Relaxed structures: P63/mmc Re(10-10) on P63/mmc ZrNi3(10-10)

2 cells of Re(10-10) on 1 of ZrNi3(10-10), with [0001] along [0001]; the film is strained by −4.1% and −4.6% in the plane and +3.4% along its normal. The learned potential PET-MAD placed the film on the substrate, for up to three pairs of terminations. DFT then relaxed up to 6 Å on each side of the interface, with the rest of the substrate held and the rest of the film rigid, and the same atoms of each slab alone.

The interface (Ni18Re20Zr6), relaxed in r2SCAN+rVV10:
44
Lattice="4.2634 0 0 0 5.2483 0 0 0 38.4" pbc="T T F"
Ni 1.067 1.227 7.059
Ni 1.065 4.02 7.059
Ni 3.196 0 7.668
Zr 3.199 2.625 7.764
Zr 1.065 0 9.257
Ni 1.066 2.625 9.389
Ni 3.197 1.412 10.09
Ni 3.197 3.836 10.09
Ni 1.066 1.403 11.502
Ni 1.065 3.847 11.503
Ni 3.198 2.624 12.205
Zr 3.198 0 12.307
Zr 1.066 2.624 13.822
Ni 1.066 0 13.923
Ni 3.197 1.23 14.634
Ni 3.197 4.019 14.634
Ni 1.066 1.24 16.032
Ni 1.066 4.008 16.032
Ni 3.197 0 16.713
Zr 3.197 2.624 16.927
Zr 1.065 0 18.284
Ni 1.065 2.624 18.573
Ni 3.197 1.384 19.29
Ni 3.197 3.864 19.29
Re 1.065 1.306 20.808
Re 1.065 3.942 20.808
Re 3.197 2.624 21.663
Re 3.197 5.248 21.687
Re 1.065 2.623 23.212
Re 1.065 5.248 23.309
Re 3.197 1.318 24.166
Re 3.197 3.93 24.166
Re 1.065 1.314 25.75
Re 1.065 3.933 25.75
Re 3.197 0 26.635
Re 3.197 2.624 26.635
Re 1.063 2.623 28.242
Re 1.063 5.247 28.242
Re 3.197 1.311 29.115
Re 3.197 3.936 29.115
Re 1.065 1.314 30.712
Re 1.065 3.938 30.712
Re 3.195 2.622 31.449
Re 3.195 5.246 31.449

The strained slab of P63/mmc Re(10-10) alone (Re20), relaxed in r2SCAN+rVV10:
20
Lattice="4.2634 0 0 0 5.2483 0 0 0 24" pbc="T T F"
Re 1.064 1.309 6.666
Re 1.064 3.934 6.666
Re 3.196 2.623 7.496
Re 3.196 5.247 7.496
Re 1.064 2.621 9.045
Re 1.064 5.245 9.045
Re 3.196 1.31 9.965
Re 3.196 3.934 9.965
Re 1.064 1.309 11.542
Re 1.064 3.933 11.542
Re 3.196 2.621 12.433
Re 3.196 5.245 12.433
Re 1.062 2.62 14.04
Re 1.062 5.244 14.04
Re 3.196 1.309 14.913
Re 3.196 3.933 14.913
Re 1.065 1.312 16.51
Re 1.065 3.936 16.51
Re 3.194 2.62 17.247
Re 3.194 5.244 17.247

The interface (Ni18Re20Zr6), relaxed in r2SCAN+rVV10:
44
Lattice="4.2634 0 0 0 5.2483 0 0 0 38.4" pbc="T T F"
Zr 1.069 2.626 7.084
Ni 1.065 0 7.249
Ni 3.2 1.2 7.799
Ni 3.198 4.05 7.8
Ni 1.068 1.252 9.269
Ni 1.068 3.999 9.268
Ni 3.198 0.001 9.972
Zr 3.199 2.626 9.999
Zr 1.066 0 11.578
Ni 1.066 2.625 11.655
Ni 3.198 1.4 12.361
Ni 3.198 3.848 12.361
Ni 1.066 1.4 13.775
Ni 1.066 3.848 13.775
Ni 3.197 2.624 14.481
Zr 3.198 0 14.566
Zr 1.066 2.624 16.112
Ni 1.066 5.248 16.202
Ni 3.197 1.191 16.886
Ni 3.197 4.057 16.886
Ni 1.065 1.184 18.366
Ni 1.065 4.063 18.367
Zr 3.197 2.623 18.971
Ni 3.197 5.247 19.145
Re 1.065 0 20.658
Re 1.065 2.625 20.823
Re 3.197 1.292 21.657
Re 3.197 3.956 21.657
Re 1.065 1.314 23.231
Re 1.065 3.934 23.231
Re 3.197 0 24.115
Re 3.197 2.624 24.133
Re 1.065 0 25.693
Re 1.065 2.624 25.71
Re 3.198 1.312 26.59
Re 3.198 3.937 26.59
Re 1.063 1.311 28.198
Re 1.063 3.935 28.198
Re 3.198 0 29.07
Re 3.198 2.624 29.07
Re 1.066 0.003 30.668
Re 1.066 2.627 30.668
Re 3.195 1.311 31.404
Re 3.195 3.935 31.404
